Relaxed surfaces of MnCo3Ti2 (R-3m)

Miller indices refer to the conventional cell with roughly a = 4.7 Å, c = 11.6 Å. A slab's termination, or an adsorbate's site, needn't be the most stable one. Unless it was free, the lattice is the bulk crystal's, which may come from another functional.

A (0001) slab (9 Co, 3 Mn and 6 Ti atoms, net moment 15.1 μB), relaxed in r2SCAN with the first 6 atoms held:
18
Lattice="4.7809 0 0 -2.3904 4.1404 0 0 0 24.951" pbc="T T F"
Co 1.195 0.69 11.255
Co 3.586 0.69 11.255
Co 2.39 2.76 11.255
Ti 0 2.76 12.719
Mn 0 0 13.207
Ti 2.39 1.38 13.696
Co -1.194 2.071 7.425
Co 1.194 2.071 7.425
Co 0 4.139 7.425
Ti 0 0 8.66
Mn 2.39 1.38 9.325
Ti 0 2.76 9.817
Co 0 1.396 15.171
Co -1.181 3.442 15.171
Co 1.181 3.442 15.171
Ti 2.39 1.38 16.475
Mn 0 2.76 17.262
Ti 0 0 17.362

A (0001) slab (18 Co, 6 Mn and 12 Ti atoms, net moment 30.4 μB), relaxed in r2SCAN with the first 16 atoms held:
36
Lattice="4.7809 0 0 0 8.2807 0 0 0 26.4148" pbc="T T F"
Ti 0 2.76 11.255
Ti 2.39 6.901 11.255
Mn 0 0 11.744
Mn 2.39 4.14 11.744
Ti 2.39 1.38 12.232
Ti 0 5.52 12.232
Co 0 1.38 13.696
Co 1.195 3.45 13.696
Co 3.586 3.45 13.696
Co 2.39 5.52 13.696
Co 1.195 7.591 13.696
Co 3.586 7.591 13.696
Ti 2.39 1.38 15.16
Ti 0 5.52 15.16
Mn 0 2.76 15.649
Mn 2.39 6.901 15.649
Mn 2.39 1.329 7.683
Mn 0 5.508 7.659
Ti 0 8.237 7.702
Ti 2.39 6.813 8.52
Ti 0 2.748 8.619
Co 2.39 2.756 9.743
Co 1.197 4.816 9.728
Co 3.584 4.816 9.728
Co 1.217 0.689 9.792
Co 3.564 0.689 9.792
Co 0 6.856 9.795
Ti 0 8.274 16.064
Ti 2.39 4.128 16.42
Co 1.229 2.037 17.601
Co 3.552 2.037 17.601
Co 0 4.13 17.61
Co 1.192 6.163 17.603
Co 3.589 6.163 17.603
Co 2.39 8.261 17.665
Ti 0 8.261 18.7

A (10-11) slab (9 Co, 3 Mn and 6 Ti atoms, net moment 15 μB), relaxed in r2SCAN with the first 6 atoms held:
18
Lattice="4.782 0 0 -2.3921 4.1407 0 0 0 24.9471" pbc="T T F"
Ti 1.194 2.071 11.254
Co 3.586 0.69 11.741
Ti -1.196 3.451 12.229
Co -0.001 1.381 13.693
Mn 2.39 1.381 13.693
Co 1.194 3.451 13.693
Ti 3.51 0.734 7.521
Co -1.26 3.488 7.775
Ti 1.159 2.091 8.396
Co 2.383 0.003 9.793
Co 3.58 2.076 9.793
Mn -2.39 4.14 9.775
Ti -1.183 3.443 15.132
Co 1.139 2.103 15.635
Ti 3.621 0.67 16.16
Co 1.38 0.569 17.306
Co 2.588 2.662 17.306
Mn 0.146 2.676 17.905

A (01-12) slab (12 Co, 4 Mn and 8 Ti atoms, net moment 19.5 μB), relaxed in r2SCAN with the first 9 atoms held:
24
Lattice="4.782 0 0 0 4.7809 0 0 0 27.379" pbc="T T F"
Co 1.198 1.195 11.577
Co 1.198 3.586 11.577
Ti 3.59 0 12.422
Co 0.003 2.39 13.267
Mn 2.394 2.39 13.267
Ti 1.199 0 14.112
Co 3.59 1.195 14.958
Co 3.59 3.586 14.958
Ti 1.2 2.39 15.803
Ti 1.342 0 7.606
Co 3.638 1.26 8.169
Co 3.638 3.52 8.169
Ti 1.184 2.39 9.094
Co 2.392 0 9.871
Mn 4.764 0 9.883
Ti 3.555 2.39 10.768
Mn 0.029 0 16.645
Co 2.416 0 16.668
Ti 3.548 2.39 17.538
Co 1.228 1.179 18.389
Co 1.228 3.602 18.389
Ti 3.696 0 19.167
Co 4.492 2.39 19.724
Mn 2.217 2.39 20.257

A (10-14) slab (15 Co, 5 Mn and 10 Ti atoms, net moment 23.9 μB), relaxed in r2SCAN with the first 12 atoms held:
30
Lattice="4.7809 0 0 0 6.762 0 0 0 25.46" pbc="T T F"
Co 1.195 1.689 10.936
Co 3.586 1.689 10.936
Ti 0 4.225 10.937
Ti 2.39 5.916 10.936
Co 2.39 3.379 12.132
Mn 0 6.76 12.132
Ti 2.39 0.843 13.328
Ti 0 2.534 13.327
Co 1.195 5.07 13.327
Co 3.586 5.07 13.327
Mn 2.39 3.379 14.523
Co 0 6.76 14.523
Mn 0 0.18 7.201
Co 2.39 3.029 7.469
Co 1.209 5.079 8.461
Co 3.571 5.079 8.461
Ti 0 2.694 8.56
Ti 2.39 0.816 8.655
Co 0 0.019 9.652
Mn 2.39 3.408 9.724
Co 1.196 1.685 15.693
Co 3.585 1.685 15.693
Ti 0 4.233 15.712
Ti 2.39 5.882 15.693
Mn 0 0.085 16.985
Co 2.39 3.259 17.025
Co 1.177 4.999 17.864
Co 3.604 4.999 17.864
Ti 2.39 0.799 17.982
Ti 0 2.496 17.978

A (01-15) slab (36 Co, 12 Mn and 24 Ti atoms, net moment 59 μB), relaxed in r2SCAN:
72
Lattice="4.7809 0 0 0 15.8577 0 0 0 26.9347" pbc="T T F"
Co 2.39 2.788 7.586
Mn 2.39 5.09 8.204
Mn 0 12.692 8.211
Co 1.175 1.026 8.357
Co 3.606 1.026 8.357
Ti 0 6.652 8.413
Ti 2.39 14.502 8.362
Co 1.142 9.162 8.479
Co 3.639 9.162 8.479
Ti 0 3.527 8.599
Ti 2.39 11.455 8.892
Co 2.39 7.277 9.32
Co 0 15.042 9.269
Ti 2.39 2.912 10.081
Ti 0 10.757 10.29
Co 1.176 13.297 10.341
Co 3.605 13.297 10.341
Mn 0 1.409 10.403
Co 1.214 5.436 10.356
Co 3.567 5.436 10.356
Mn 2.39 9.329 10.506
Ti 2.39 0.025 10.735
Ti 0 7.933 10.818
Co 0 3.619 11.384
Co 2.39 11.524 11.492
Ti 0 15.107 12.169
Ti 2.39 7.172 12.275
Co 1.196 1.836 12.441
Co 3.585 1.836 12.441
Mn 0 5.745 12.437
Mn 2.39 13.708 12.385
Co 1.201 9.726 12.528
Co 3.58 9.726 12.528
Ti 2.39 4.295 12.659
Ti 0 12.252 12.695
Co 2.39 0.025 13.427
Co 0 7.91 13.508
Ti 2.39 11.542 14.24
Ti 0 3.64 14.276
Co 1.19 14.067 14.406
Co 3.591 14.067 14.406
Mn 2.39 2.191 14.498
Co 1.195 6.1 14.494
Co 3.586 6.1 14.494
Mn 0 10.085 14.549
Ti 0 0.764 14.66
Ti 2.39 8.686 14.766
Co 0 12.27 15.443
Co 2.39 4.317 15.551
Ti 2.39 0.002 16.116
Ti 0 7.91 16.199
Mn 0 14.465 16.429
Mn 2.39 6.526 16.532
Co 1.177 2.5 16.579
Co 3.604 2.5 16.579
Co 1.215 10.497 16.594
Co 3.566 10.497 16.594
Ti 2.39 13.036 16.645
Ti 0 5.024 16.853
Co 0 0.659 17.614
Co 2.39 8.752 17.665
Ti 0 12.338 18.043
Ti 2.39 4.409 18.335
Ti 2.39 1.283 18.521
Co 1.249 14.631 18.456
Co 3.532 14.631 18.456
Co 1.216 6.91 18.577
Co 3.565 6.91 18.577
Ti 0 9.291 18.573
Mn 0 2.845 18.73
Mn 2.39 11.102 18.724
Co 0 5.147 19.348

A (11-23) slab (36 Co, 12 Mn and 24 Ti atoms, net moment 57.6 μB), relaxed in r2SCAN:
72
Lattice="4.782 0 0 -0.0022 15.8567 0 0 0 26.9326" pbc="T T F"
Co 3.822 1.718 7.779
Mn 2.249 3.611 8.187
Mn 4.743 11.391 8.207
Ti 1.289 13.958 8.243
Ti 3.62 6.115 8.274
Co 3.64 15.381 8.314
Co 4.598 3.711 8.502
Co 1.13 8.056 8.473
Co 2.248 11.389 8.586
Ti 1.256 1.03 8.691
Ti 3.466 8.994 8.841
Co 1.193 5.485 9.287
Co 3.617 13.275 9.316
Ti 3.63 1.774 10.166
Ti 1.11 9.737 10.266
Co 1.218 3.284 10.368
Co 2.361 7.222 10.404
Mn 4.773 7.208 10.409
Co 3.597 11.188 10.41
Co 0.019 15.094 10.394
Mn 2.419 15.099 10.406
Ti 3.515 4.667 10.669
Ti 1.169 12.611 10.681
Co 1.206 1.076 11.395
Co 3.556 9.008 11.472
Ti 1.156 5.418 12.19
Ti 3.587 13.346 12.23
Mn 0.007 2.88 12.424
Co 2.391 2.874 12.424
Co 3.568 6.834 12.441
Mn 2.39 10.837 12.465
Co 4.77 10.833 12.468
Co 1.198 14.791 12.458
Ti 3.583 0.36 12.717
Ti 1.19 8.289 12.746
Co 3.576 4.665 13.457
Co 1.2 12.634 13.476
Ti 1.195 1.083 14.215
Ti 3.585 9.01 14.187
Co 3.578 2.509 14.475
Co 0.005 6.467 14.465
Mn 2.385 6.463 14.468
Co 1.208 10.465 14.491
Co 2.384 14.425 14.508
Mn 4.768 14.419 14.509
Ti 1.188 3.953 14.703
Ti 3.619 11.882 14.742
Co 3.572 0.367 15.537
Co 1.219 8.291 15.46
Ti 3.607 4.688 16.252
Ti 1.261 12.633 16.264
Mn 2.356 2.2 16.526
Co 4.756 2.205 16.538
Co 1.179 6.112 16.522
Mn 0.002 10.091 16.524
Co 2.414 10.078 16.528
Co 3.557 14.016 16.565
Ti 3.666 7.563 16.666
Ti 1.146 15.525 16.767
Co 1.158 4.025 17.616
Co 3.583 11.814 17.646
Ti 1.309 8.306 18.092
Ti 3.522 0.413 18.241
Co 2.527 5.911 18.347
Co 0.177 13.589 18.431
Co 3.645 9.244 18.46
Co 1.136 1.919 18.618
Ti 3.487 3.341 18.69
Mn 0.032 5.908 18.726
Ti 1.155 11.184 18.659
Mn 2.526 13.688 18.745
Co 0.954 15.581 19.154

A (20-25) slab (42 Co, 14 Mn and 28 Ti atoms, net moment 67.1 μB), relaxed in r2SCAN:
84
Lattice="4.7809 0 0 0 20.8434 0 0 0 25.5595" pbc="T T F"
Mn 0 0.213 7.305
Ti 2.39 5.674 7.816
Ti 0 16.729 7.781
Co 2.39 2.789 8.129
Co 0 13.662 8.22
Co 1.227 18.974 8.193
Co 3.554 18.974 8.193
Co 1.179 8.506 8.344
Co 3.602 8.506 8.344
Mn 0 6.501 8.801
Ti 2.39 0.481 8.909
Ti 0 11.093 8.856
Mn 2.39 17.095 8.982
Ti 0 2.316 9.15
Ti 2.39 12.888 9.155
Co 2.39 10.078 9.506
Co 1.197 4.588 9.601
Co 3.584 4.588 9.601
Co 1.19 15.151 9.686
Co 3.591 15.151 9.686
Co 0 20.35 9.654
Ti 2.39 7.116 10.151
Ti 0 17.555 10.365
Mn 2.39 2.716 10.464
Mn 0 13.222 10.489
Ti 0 8.798 10.557
Ti 2.39 19.172 10.792
Co 0 5.996 11.162
Co 1.204 11.282 11.202
Co 3.577 11.282 11.202
Co 1.186 0.799 11.284
Co 3.594 0.799 11.284
Co 2.39 16.455 11.31
Ti 0 3.281 11.813
Mn 2.39 9.34 11.907
Ti 2.39 13.749 11.88
Mn 0 19.731 12.042
Ti 2.39 4.95 12.11
Ti 0 15.379 12.283
Co 1.193 7.409 12.676
Co 3.588 7.409 12.676
Co 2.39 2.192 12.78
Co 0 12.614 12.78
Co 1.193 17.819 12.883
Co 3.588 17.819 12.883
Ti 0 9.848 13.276
Ti 2.39 20.277 13.45
Mn 0 5.496 13.517
Ti 0 1.103 13.747
Ti 2.39 11.479 13.679
Mn 2.39 15.888 13.652
Co 2.39 8.773 14.249
Co 1.186 3.586 14.275
Co 3.594 3.586 14.275
Co 1.204 13.946 14.357
Co 3.577 13.946 14.357
Co 0 19.232 14.398
Ti 2.39 6.056 14.768
Ti 0 16.43 15.002
Mn 2.39 1.669 15.096
Mn 0 12.006 15.07
Ti 0 7.672 15.194
Ti 2.39 18.112 15.409
Co 0 4.878 15.905
Co 1.19 10.076 15.873
Co 3.591 10.076 15.873
Co 1.197 20.64 15.958
Co 3.584 20.64 15.958
Co 2.39 15.15 16.053
Ti 0 2.068 16.41
Ti 2.39 12.34 16.405
Mn 2.39 8.133 16.578
Ti 2.39 3.903 16.65
Ti 0 14.135 16.704
Mn 0 18.727 16.758
Co 1.179 16.722 17.215
Co 3.602 16.722 17.215
Co 0 11.566 17.339
Co 2.39 1.596 17.431
Co 1.227 6.254 17.366
Co 3.554 6.254 17.366
Ti 2.39 19.554 17.743
Ti 0 8.499 17.778
Mn 0 4.172 18.254

A (02-21) slab (36 Co, 12 Mn and 24 Ti atoms, net moment 57.6 μB), relaxed in r2SCAN:
72
Lattice="4.7809 0 0 0 15.8617 0 0 0 26.9316" pbc="T T F"
Mn 0 15.839 7.226
Ti 2.39 12.162 8.199
Ti 0 4.134 8.278
Co 0 13.719 8.321
Co 1.206 1.752 8.389
Co 3.575 1.752 8.389
Co 2.39 6.226 8.48
Co 1.274 9.489 8.496
Co 3.507 9.489 8.496
Ti 0 7.197 8.7
Ti 2.39 15.15 8.663
Mn 0 11.517 9.306
Mn 2.39 3.611 9.386
Ti 0 0.019 10.125
Ti 2.39 7.942 10.282
Co 2.39 1.449 10.431
Co 1.202 5.404 10.361
Co 3.579 5.404 10.361
Co 0 9.375 10.415
Co 1.188 13.335 10.351
Co 3.593 13.335 10.351
Ti 2.39 10.818 10.674
Ti 0 2.851 10.753
Mn 0 7.198 11.444
Mn 2.39 15.134 11.412
Ti 2.39 3.603 12.234
Ti 0 11.594 12.162
Co 0 5.032 12.428
Co 2.39 12.983 12.412
Co 1.195 1.064 12.472
Co 3.586 1.064 12.472
Co 1.191 9.022 12.464
Co 3.59 9.022 12.464
Ti 2.39 6.458 12.718
Ti 0 14.43 12.687
Mn 2.39 10.829 13.446
Mn 0 2.871 13.486
Ti 0 7.243 14.213
Ti 2.39 15.132 14.244
Co 0 0.717 14.52
Co 1.199 4.678 14.467
Co 3.581 4.678 14.467
Co 2.39 8.668 14.504
Co 1.196 12.636 14.459
Co 3.585 12.636 14.459
Ti 0 10.097 14.697
Ti 2.39 2.106 14.77
Mn 2.39 6.502 15.488
Mn 0 14.428 15.52
Ti 2.39 10.85 16.178
Ti 0 2.883 16.258
Co 2.39 4.326 16.517
Co 0 12.251 16.5
Co 1.202 0.365 16.581
Co 3.579 0.365 16.581
Ti 0 5.758 16.649
Co 1.189 8.296 16.571
Co 3.592 8.296 16.571
Ti 2.39 13.681 16.807
Mn 0 10.089 17.546
Mn 2.39 2.183 17.626
Ti 2.39 6.504 18.231
Ti 0 14.412 18.268
Co 1.117 4.211 18.435
Co 3.664 4.211 18.435
Co 0 7.474 18.451
Co 1.185 11.949 18.542
Co 3.596 11.949 18.542
Co 2.39 15.843 18.61
Ti 0 1.538 18.733
Ti 2.39 9.566 18.654
Mn 2.39 13.723 19.705

A (10-17) slab (42 Co, 14 Mn and 28 Ti atoms, net moment 68.6 μB), relaxed in r2SCAN:
84
Lattice="4.7809 0 0 0 20.8404 0 0 0 25.5611" pbc="T T F"
Co 2.39 1.87 7.679
Ti 0 17.116 7.775
Ti 2.39 6.294 7.925
Mn 0 20.113 7.877
Mn 2.39 9.304 8.03
Co 1.167 4.059 8.164
Co 3.614 4.059 8.164
Co 1.219 14.651 8.271
Co 3.562 14.651 8.271
Co 2.39 16.591 8.734
Ti 0 1.828 8.83
Ti 2.39 12.021 8.843
Co 0 5.879 9.029
Ti 2.39 0.098 9.275
Ti 0 10.255 9.309
Mn 0 13.01 9.529
Co 1.208 18.518 9.514
Co 3.573 18.518 9.514
Co 1.182 7.884 9.678
Co 3.599 7.884 9.678
Mn 2.39 2.815 9.783
Ti 0 15.948 10.117
Ti 2.39 5.496 10.442
Co 2.39 9.779 10.435
Co 0 20.365 10.371
Ti 2.39 14.287 10.539
Ti 0 3.913 10.81
Mn 2.39 17.059 11.1
Co 1.195 11.742 11.172
Co 3.586 11.742 11.172
Co 1.19 1.402 11.304
Co 3.591 1.402 11.304
Mn 0 6.592 11.353
Ti 2.39 19.742 11.841
Ti 0 9.273 11.923
Co 0 13.695 11.879
Co 2.39 3.307 12.123
Ti 0 18.111 12.123
Ti 2.39 7.689 12.355
Co 1.192 15.624 12.627
Co 3.589 15.624 12.627
Mn 0 0 12.781
Mn 2.39 10.42 12.781
Co 1.192 5.216 12.934
Co 3.589 5.216 12.934
Ti 2.39 13.151 13.206
Ti 0 2.73 13.438
Co 2.39 17.534 13.438
Ti 0 11.567 13.638
Ti 2.39 1.099 13.72
Co 0 7.145 13.682
Mn 0 14.248 14.208
Co 1.19 19.438 14.257
Co 3.591 19.438 14.257
Co 1.195 9.098 14.389
Co 3.586 9.098 14.389
Mn 2.39 3.782 14.461
Ti 0 16.928 14.751
Ti 2.39 6.554 15.023
Co 2.39 11.061 15.126
Ti 2.39 15.344 15.12
Co 0 0.475 15.19
Ti 0 4.893 15.445
Mn 2.39 18.025 15.778
Co 1.182 12.956 15.883
Co 3.599 12.956 15.883
Co 1.208 2.322 16.047
Co 3.573 2.322 16.047
Mn 0 7.83 16.032
Ti 0 10.585 16.252
Ti 2.39 20.743 16.286
Co 0 14.962 16.532
Ti 2.39 8.819 16.718
Ti 0 19.012 16.731
Co 2.39 4.25 16.828
Co 1.219 6.19 17.29
Co 3.562 6.19 17.29
Co 1.167 16.781 17.398
Co 3.614 16.781 17.398
Mn 2.39 11.537 17.531
Ti 2.39 14.546 17.636
Mn 0 0.727 17.684
Ti 0 3.724 17.786
Co 2.39 18.97 17.883

A (11-20) slab (15 Co, 5 Mn and 10 Ti atoms, net moment 24.6 μB), relaxed in r2SCAN with the first 12 atoms held:
30
Lattice="4.782 0 0 0.0022 6.762 0 0 0 25.457" pbc="T T F"
Mn 0 0 10.936
Co 2.391 0 10.936
Ti 3.588 2.536 10.936
Ti 1.196 4.226 10.936
Co 1.196 1.69 12.131
Co 3.588 5.071 12.131
Ti 3.586 0.845 13.326
Co 0.001 3.381 13.326
Mn 2.392 3.381 13.326
Ti 1.198 5.917 13.326
Co 1.196 1.69 14.521
Co 3.588 5.071 14.521
Co 1.173 1.259 7.507
Co 3.611 5.503 7.507
Co 0.001 3.381 8.444
Mn 2.392 3.381 8.416
Ti 3.594 0.91 8.606
Ti 1.19 5.852 8.606
Co 1.199 1.721 9.711
Co 3.585 5.041 9.711
Mn 0 0 15.684
Co 2.391 0 15.672
Ti 3.586 2.555 15.678
Ti 1.198 4.207 15.678
Co 1.225 1.624 17.023
Co 3.559 5.138 17.023
Co 0.001 3.381 17.798
Ti 3.613 0.857 17.923
Ti 1.172 5.905 17.923
Mn 2.392 3.381 18.208

A (21-31) slab (42 Co, 14 Mn and 28 Ti atoms, net moment 68.9 μB), relaxed in r2SCAN:
84
Lattice="4.782 0 0 0.0066 20.8417 0 0 0 25.5579" pbc="T T F"
Co 3.841 4.097 7.625
Ti 3.739 9.179 7.792
Ti 1.344 19.71 7.831
Mn 0.048 6.542 7.962
Mn 2.384 16.994 8.008
Co 0.985 1.704 8.155
Co 3.776 12.022 8.2
Co 2.438 6.654 8.387
Co 4.785 17.089 8.472
Ti 1.232 4.115 8.784
Co 1.177 8.491 8.838
Ti 3.689 14.559 8.818
Co 3.536 18.933 8.865
Ti 3.516 2.289 9.173
Ti 1.225 12.856 9.153
Co 3.629 5.164 9.594
Co 4.752 10.435 9.643
Co 1.239 15.529 9.574
Co 2.341 0.024 9.683
Mn 2.354 10.445 9.654
Mn 4.743 20.833 9.698
Ti 3.583 7.97 10.27
Ti 1.194 18.374 10.281
Co 1.153 1.906 10.464
Co 3.585 12.333 10.465
Ti 1.189 6.335 10.673
Ti 3.582 16.721 10.67
Co 0.004 3.843 11.241
Mn 2.394 3.84 11.231
Co 1.19 9.063 11.206
Mn 0.018 14.255 11.233
Co 2.401 14.263 11.239
Co 3.571 19.47 11.245
Ti 1.18 11.784 11.826
Ti 3.568 1.351 11.857
Co 3.586 5.772 11.955
Co 1.199 16.179 11.982
Ti 3.574 10.16 12.201
Ti 1.183 20.552 12.209
Co 1.196 2.468 12.779
Mn 0.005 7.693 12.769
Co 2.395 7.693 12.776
Co 3.59 12.889 12.779
Mn 2.394 18.085 12.789
Co 4.786 18.084 12.782
Ti 1.216 5.226 13.348
Ti 3.606 15.618 13.357
Co 1.199 9.599 13.576
Co 3.595 20.006 13.603
Ti 3.606 3.584 13.701
Ti 1.219 13.994 13.731
Co 2.388 1.093 14.317
Mn 4.78 1.096 14.327
Co 3.61 6.308 14.313
Mn 2.381 11.522 14.325
Co 4.78 11.515 14.319
Co 1.209 16.715 14.352
Ti 3.599 9.057 14.888
Ti 1.21 19.442 14.885
Co 1.239 3.03 15.094
Co 3.595 13.444 15.093
Ti 1.205 7.404 15.277
Ti 3.597 17.807 15.288
Co 0.051 4.912 15.875
Mn 2.438 4.944 15.86
Mn 0.044 15.332 15.904
Co 2.428 15.342 15.915
Co 1.16 10.248 15.984
Co 3.552 20.614 15.964
Ti 3.658 2.647 16.385
Ti 1.174 12.922 16.405
Co 3.644 6.844 16.693
Ti 3.492 11.218 16.74
Co 1.222 17.287 16.72
Ti 1.16 0.82 16.774
Co 2.396 8.688 17.085
Co 4.743 19.123 17.171
Co 1.407 3.232 17.403
Co 3.405 13.755 17.358
Mn 0.015 8.783 17.55
Mn 2.351 19.236 17.596
Ti 1.055 6.068 17.727
Ti 3.442 16.598 17.766
Co 3.334 0.839 17.933

A (11-26) slab (42 Co, 14 Mn and 28 Ti atoms, net moment 70.2 μB), relaxed in r2SCAN:
84
Lattice="8.2807 0 0 -2.7602 12.3459 0 0 0 25.2851" pbc="T T F"
Co 3.266 9.281 7.507
Co -0.809 9.55 7.554
Ti 5.567 7.828 7.839
Mn 0.186 7.398 7.918
Ti 2.605 1.256 8.037
Mn 5.459 1.476 8.002
Co 5.424 10.517 8.031
Co 2.99 4.163 8.376
Ti 2.867 7.125 8.711
Ti -0.173 0.777 8.763
Co 4.933 5.275 8.798
Co -0.8 11.411 8.839
Co 3.405 11.437 8.81
Co 0.88 5.23 9.021
Ti 1.402 9.74 9.149
Ti 6.976 3.551 9.311
Co -1.311 6.194 9.521
Co 1.362 12.337 9.549
Mn 1.336 3.007 9.564
Mn 4.165 9.301 9.627
Ti -1.306 8.943 9.931
Ti 4.158 2.794 10.042
Co 6.142 0.947 10.327
Co 0.727 7.127 10.321
Co 2.051 0.909 10.434
Co 4.89 7.102 10.376
Ti 2.792 5.21 10.79
Ti 5.513 11.352 10.851
Co -0.027 1.841 11.138
Mn 5.558 4.957 11.126
Mn -0.007 11.106 11.128
Co 2.796 8.043 11.156
Ti 2.711 10.799 11.529
Ti 0.034 4.655 11.57
Co 0.703 8.949 11.838
Co 2.034 2.782 11.892
Co 6.196 2.772 11.873
Co 4.846 8.945 11.898
Ti -1.353 7.147 12.248
Ti 4.084 0.933 12.271
Mn 6.865 0.593 12.631
Co 4.14 3.7 12.643
Co -1.38 9.873 12.643
Mn 1.416 6.807 12.654
Ti 1.353 0.254 13.037
Ti 4.197 6.468 13.014
Co 2.085 4.628 13.412
Co 6.247 4.618 13.393
Co 0.674 10.801 13.387
Co 4.817 10.797 13.447
Ti -0.034 2.745 13.715
Ti 2.809 8.947 13.756
Co 0.027 5.56 14.147
Co 2.724 11.704 14.129
Mn 2.723 2.444 14.159
Mn 5.527 8.64 14.157
Ti 0.008 8.394 14.434
Ti 5.488 2.19 14.495
Co 3.391 0.298 14.909
Co 6.23 6.492 14.851
Co 7.554 0.273 14.964
Co 2.138 6.453 14.958
Ti 4.123 4.607 15.243
Ti -1.454 10.804 15.354
Mn 6.945 4.393 15.721
Co 4.159 7.409 15.736
Mn 1.355 10.445 15.658
Co 1.311 1.206 15.765
Ti 1.305 3.849 15.974
Ti 4.118 10.006 16.137
Co 7.4 2.17 16.264
Co 6.321 8.335 16.446
Co 3.348 2.125 16.488
Ti 0.173 6.623 16.522
Co 2.116 8.31 16.475
Ti 5.413 0.275 16.574
Co 5.29 3.237 16.909
Ti 5.675 6.144 17.248
Mn 2.822 5.924 17.283
Co 0.097 9.229 17.254
Mn 8.095 0.002 17.367
Ti -0.047 11.919 17.446
Co -1.951 10.196 17.731
Co 2.255 10.465 17.778
